Crystal record: SrCa5HfO8 (Immm)

This crystal was built from Sr6HfO8 (Fm-3m; itself a constructed crystal) by replacing 83.3% of the Sr by Ca in an ordered pattern.

Method
r2SCAN: meta-GGA DFT (VASP), gave the structure
HSE06: hybrid DFT (Quantum ESPRESSO), at the r2SCAN geometry
PBEsol: plane-wave DFT (VASP), relaxed for itself

Computing times, on virtual CPUs of a shared Intel Xeon server
Method | k-points | One run
r2SCAN (VASP) | 4×4×4 | not given
PBEsol (VASP) | 4×4×4 | not given
HSE06 (Quantum ESPRESSO) | 2×2×2 | 19 min on 12 CPUs
One run is the wall time to compute the 15-atom cell from scratch, at fixed geometry with those k-points, plus any analysis of its bands, orbitals and charges, which differs between methods.

Structure
{"space_group": "Immm (No. 71)", "abc_angstrom": [6.752, 6.898, 9.66], "angles": [90, 90, 90], "sites": [["O", "4j", 0.5, 0, 0.2446], ["O", "8n", 0.2215, 0.2121, 0], ["O", "4i", 0, 0, 0.2184], ["Ca", "8k", 0.25, 0.25, 0.25], ["Ca", "2b", 0.5, 0, 0], ["Sr", "2d", 0, 0.5, 0], ["Hf", "2a", 0, 0, 0]]}

Sr has 6 O at 2.47 to 2.49 Å; Ca has 6 O at 2.36 to 2.44 Å; Hf has 6 O at 2.09 to 2.11 Å.

Stability
At 0 K, PBEsol finds no imaginary vibration at the zone centre. Its r2SCAN energy of mixing from Sr6HfO8 and Ca6HfO8 in the Fm-3m structure is +14 meV/atom.

Properties
Property | r2SCAN | HSE06 | PBEsol
Band gap (eV) | 4.59 | 5.54 | 3.94
Formation energy (eV/atom) | −3.357 | n/a | −3.167
Volume per atom (Å³) | 15.00 | n/a | 14.71
Mean static permittivity | n/a | n/a | 14.2
Bulk modulus (GPa) | 107 | n/a | 105
Harmonic-mean electron mass (m_e) | 0.697 | n/a | 0.678

In r2SCAN the gap is direct; the valence edge is mainly O p; the conduction edge is mainly Ca d.